Relaxed structures: Fm-3m TaN(100) on P-3m1 Mg3Sb2(0001)

9 cells of TaN(100) on 5 of Mg3Sb2(0001), with [001] along [11-20]; the film is strained by +3.9% and +0.0% in the plane and −0.5% along its normal. The learned potential PET-MAD placed the film on the substrate, for up to three pairs of terminations. DFT then relaxed up to 6 Å on each side of the interface, with the rest of the substrate held and the rest of the film rigid, and the same atoms of each slab alone.

The interface (60 Mg, 54 N, 40 Sb and 54 Ta atoms), relaxed in r2SCAN+rVV10:
208
Lattice="4.5591 0 0 -2.2795 19.7413 0 0 0 53.76" pbc="T T F"
Mg 2.277 1.322 6.932
Mg -0.002 5.27 6.932
Mg 2.277 9.219 6.932
Mg -0.002 13.167 6.932
Mg 2.277 17.115 6.932
Sb -0.002 2.638 7.643
Sb 2.278 6.586 7.643
Sb -0.002 10.535 7.643
Sb 2.278 14.483 7.643
Sb -0.002 18.431 7.643
Mg 0.008 0.003 9.38
Mg 2.287 3.952 9.38
Mg 0.008 7.9 9.38
Mg 2.287 11.848 9.38
Mg 0.008 15.796 9.38
Sb 2.28 1.315 10.968
Sb 0.001 5.263 10.968
Sb 2.28 9.211 10.968
Sb 0.001 13.16 10.968
Sb 2.28 17.108 10.968
Mg 0 2.632 11.974
Mg 2.28 6.58 11.974
Mg 0 10.529 11.974
Mg 2.28 14.477 11.974
Mg 0 18.425 11.974
Mg 2.28 1.316 13.892
Mg 0 5.264 13.892
Mg 2.28 9.213 13.892
Mg 0 13.161 13.892
Mg 2.28 17.109 13.892
Sb 0 2.632 14.897
Sb 2.28 6.58 14.897
Sb 0 10.529 14.897
Sb 2.28 14.477 14.897
Sb 0 18.425 14.897
Mg 0 0 16.535
Mg 2.28 3.948 16.535
Mg 0 7.896 16.535
Mg 2.28 11.845 16.535
Mg 0 15.793 16.535
Sb 2.28 1.316 18.172
Sb 0 5.264 18.172
Sb 2.28 9.213 18.172
Sb 0 13.161 18.172
Sb 2.28 17.109 18.172
Mg 0 2.632 19.177
Mg 2.28 6.58 19.177
Mg 0 10.529 19.177
Mg 2.28 14.477 19.177
Mg 0 18.425 19.177
Mg 2.28 1.316 21.095
Mg 0 5.264 21.095
Mg 2.28 9.213 21.095
Mg 0 13.161 21.095
Mg 2.28 17.109 21.095
Sb 0 2.632 22.1
Sb 2.28 6.58 22.1
Sb 0 10.529 22.1
Sb 2.28 14.477 22.1
Sb 0 18.425 22.1
Mg 0 0 23.738
Mg 2.28 3.948 23.738
Mg 0 7.896 23.738
Mg 2.28 11.845 23.738
Mg 0 15.793 23.738
Sb 2.28 1.316 25.375
Sb 0 5.264 25.375
Sb 2.28 9.213 25.375
Sb 0 13.161 25.375
Sb 2.28 17.109 25.375
Mg 0 2.632 26.381
Mg 2.28 6.58 26.381
Mg 0 10.529 26.381
Mg 2.28 14.477 26.381
Mg 0 18.425 26.381
Mg 2.28 1.316 28.298
Mg 0 5.264 28.298
Mg 2.28 9.213 28.298
Mg 0 13.161 28.298
Mg 2.28 17.109 28.298
Sb 0.004 18.46 29.227
Sb 0.023 2.634 29.279
Sb 0.001 10.566 29.272
Sb 2.251 6.568 29.429
Sb 2.27 14.509 29.423
Mg -0.068 8.086 30.742
Mg -0.031 16.096 30.854
Mg 2.334 3.537 30.952
Mg 2.269 19.409 30.991
Mg 2.242 11.365 31.205
Sb 2.22 1.038 32.422
Mg 2.162 14.257 32.479
Sb 2.344 8.866 32.71
Mg 1.72 6.152 32.822
Sb 2.323 17.038 32.776
Sb -0.126 12.676 32.861
Sb 3.981 4.56 33.083
Mg 0.08 10.055 33.65
Mg -0.044 1.676 33.707
Mg 0.033 18.394 33.69
N -0.038 1.089 35.733
N 0.092 9.829 35.728
N 2.099 3.322 35.769
N 2.172 7.588 35.802
N 2.161 11.989 35.821
N 0.003 14.187 35.827
N 2.064 16.209 35.818
N -0.009 18.607 35.763
Ta 2.292 1.244 35.88
Ta -0.211 3.491 35.924
Ta 2.413 5.426 35.909
N 0.107 5.584 35.881
Ta 2.384 9.738 35.882
Ta -0.19 12.069 35.884
Ta 2.31 18.259 35.875
Ta -0.18 7.641 35.974
Ta 2.336 14.151 35.989
Ta -0.244 16.274 35.955
Ta 4.327 1.158 37.868
Ta -0.187 9.898 37.91
Ta -0.204 18.527 37.919
N 2.056 0.969 38
Ta 2.346 3.18 37.963
N 0.148 3.296 38.037
N 2.064 5.421 38.036
Ta -0.192 5.492 38.025
Ta 2.379 7.627 37.99
N 0.177 7.687 38.004
N 2.062 9.818 38.013
N 0.205 12.015 38.013
Ta 2.394 11.968 38.004
Ta -0.202 14.138 38.017
N 2.042 14.208 38.045
N 0.145 16.345 38.007
Ta 2.328 16.435 37.987
N 2.075 18.693 37.995
N 0.128 1.022 40.068
N 2.064 3.314 40.13
N 1.94 7.652 40.133
N 0.077 9.835 40.093
N 1.967 11.968 40.14
N 2.05 16.363 40.147
N 0.135 18.664 40.087
Ta 2.385 1.1 40.204
Ta -0.204 3.178 40.166
N 0.083 5.407 40.159
Ta 2.351 5.506 40.222
Ta -0.265 7.641 40.164
Ta 2.349 9.796 40.206
Ta -0.25 12.035 40.158
Ta 2.354 14.131 40.224
N 0.089 14.256 40.154
Ta -0.208 16.5 40.163
Ta 2.392 18.597 40.201
Ta 4.291 1.044 42.26
Ta 2.012 3.237 42.26
Ta -0.268 5.431 42.26
Ta 2.012 7.624 42.26
Ta -0.268 9.818 42.26
Ta 2.012 12.011 42.26
Ta -0.268 14.204 42.26
Ta 2.012 16.398 42.26
Ta -0.268 18.591 42.26
N 1.979 1.043 42.385
N -0.3 3.237 42.385
N 1.979 5.43 42.385
N -0.3 7.624 42.385
N 1.979 9.817 42.385
N -0.301 12.011 42.385
N 1.979 14.204 42.385
N -0.3 16.398 42.385
N 1.979 18.591 42.385
N -0.049 1.063 44.424
N 2.231 3.257 44.424
N -0.049 5.45 44.424
N 2.231 7.644 44.424
N -0.049 9.837 44.424
N 2.231 12.031 44.424
N -0.049 14.224 44.424
N 2.231 16.418 44.424
N -0.049 18.611 44.424
Ta 2.224 1.063 44.616
Ta -0.056 3.256 44.616
Ta 2.224 5.45 44.616
Ta -0.055 7.643 44.616
Ta 2.224 9.837 44.616
Ta -0.055 12.03 44.616
Ta 2.224 14.224 44.616
Ta -0.055 16.417 44.616
Ta 2.224 18.611 44.616
Ta 4.256 1.053 46.538
Ta 1.977 3.246 46.538
Ta -0.303 5.44 46.538
Ta 1.976 7.633 46.538
Ta -0.303 9.827 46.538
Ta 1.976 12.02 46.538
Ta -0.303 14.214 46.538
Ta 1.977 16.407 46.538
Ta -0.303 18.601 46.538
N 1.994 1.054 46.867
N -0.286 3.247 46.867
N 1.994 5.441 46.867
N -0.286 7.634 46.867
N 1.994 9.828 46.867
N -0.286 12.021 46.867
N 1.994 14.215 46.867
N -0.286 16.408 46.867
N 1.994 18.602 46.867

The strained slab of Fm-3m TaN(100) alone (54 N and 54 Ta atoms), relaxed in r2SCAN+rVV10:
108
Lattice="4.5591 0 0 -2.2795 19.7413 0 0 0 25.6" pbc="T T F"
N -0.001 1.002 7.144
N 2.193 3.199 7.229
N 2.168 7.584 7.188
N -0.014 9.774 7.216
N 2.171 11.958 7.192
N 2.191 16.359 7.24
N -0.008 18.555 7.162
N -0.008 5.377 7.251
N -0.011 14.171 7.253
Ta 2.3 0.996 7.509
Ta -0.132 3.143 7.514
Ta 2.301 5.406 7.512
Ta -0.158 7.591 7.51
Ta 2.295 9.767 7.503
Ta -0.16 11.957 7.511
Ta 2.296 14.14 7.516
Ta -0.137 16.412 7.52
Ta 2.292 18.577 7.51
Ta 4.374 1.053 9.446
Ta 2.366 3.181 9.506
N 0.165 3.255 9.544
Ta -0.201 5.428 9.514
N 0.184 7.597 9.537
Ta 2.366 7.574 9.465
Ta -0.192 9.775 9.506
N 0.185 11.948 9.539
Ta 2.369 11.985 9.465
Ta -0.203 14.118 9.518
N 0.159 16.29 9.549
Ta 2.366 16.369 9.508
Ta -0.206 18.489 9.455
N 2.058 0.962 9.57
N 2.053 5.375 9.566
N 2.053 9.781 9.553
N 2.043 14.182 9.571
N 2.034 18.582 9.574
N 0.124 0.957 11.626
N 2.011 7.614 11.634
N 2.021 11.948 11.635
N 0.114 18.63 11.629
Ta -0.204 3.135 11.703
N 2.048 3.269 11.66
N 0.092 5.36 11.662
Ta -0.231 7.57 11.702
N 0.093 9.788 11.659
Ta -0.227 12.008 11.702
N 0.081 14.225 11.665
N 2.058 16.303 11.661
Ta -0.201 16.455 11.705
Ta 2.39 1.079 11.773
Ta 2.361 5.452 11.769
Ta 2.358 9.777 11.765
Ta 2.357 14.111 11.767
Ta 2.38 18.501 11.775
Ta 4.295 1.004 13.797
Ta 2.016 3.197 13.797
Ta -0.264 5.391 13.797
Ta 2.016 7.584 13.797
Ta -0.264 9.777 13.797
Ta 2.016 11.971 13.797
Ta -0.264 14.165 13.797
Ta 2.016 16.358 13.797
Ta -0.264 18.551 13.797
N 1.983 1.003 13.922
N -0.297 3.197 13.922
N 1.983 5.39 13.922
N -0.297 7.584 13.922
N 1.983 9.777 13.922
N -0.297 11.971 13.922
N 1.983 14.164 13.922
N -0.297 16.358 13.922
N 1.983 18.551 13.922
N -0.045 1.023 15.961
N 2.235 3.217 15.961
N -0.045 5.41 15.961
N 2.235 7.604 15.961
N -0.045 9.797 15.961
N 2.235 11.991 15.961
N -0.045 14.184 15.961
N 2.235 16.378 15.961
N -0.045 18.571 15.961
Ta 2.228 1.023 16.153
Ta -0.052 3.216 16.153
Ta 2.228 5.41 16.153
Ta -0.052 7.603 16.153
Ta 2.228 9.797 16.153
Ta -0.052 11.99 16.153
Ta 2.228 14.184 16.153
Ta -0.052 16.377 16.153
Ta 2.228 18.571 16.153
Ta 4.26 1.013 18.074
Ta 1.98 3.206 18.074
Ta -0.299 5.4 18.074
Ta 1.98 7.593 18.074
Ta -0.299 9.787 18.074
Ta 1.98 11.98 18.074
Ta -0.299 14.174 18.074
Ta 1.98 16.367 18.074
Ta -0.299 18.561 18.074
N 1.998 1.014 18.404
N -0.282 3.207 18.404
N 1.998 5.401 18.404
N -0.282 7.594 18.404
N 1.998 9.788 18.404
N -0.282 11.981 18.404
N 1.998 14.175 18.404
N -0.282 16.368 18.404
N 1.998 18.562 18.404
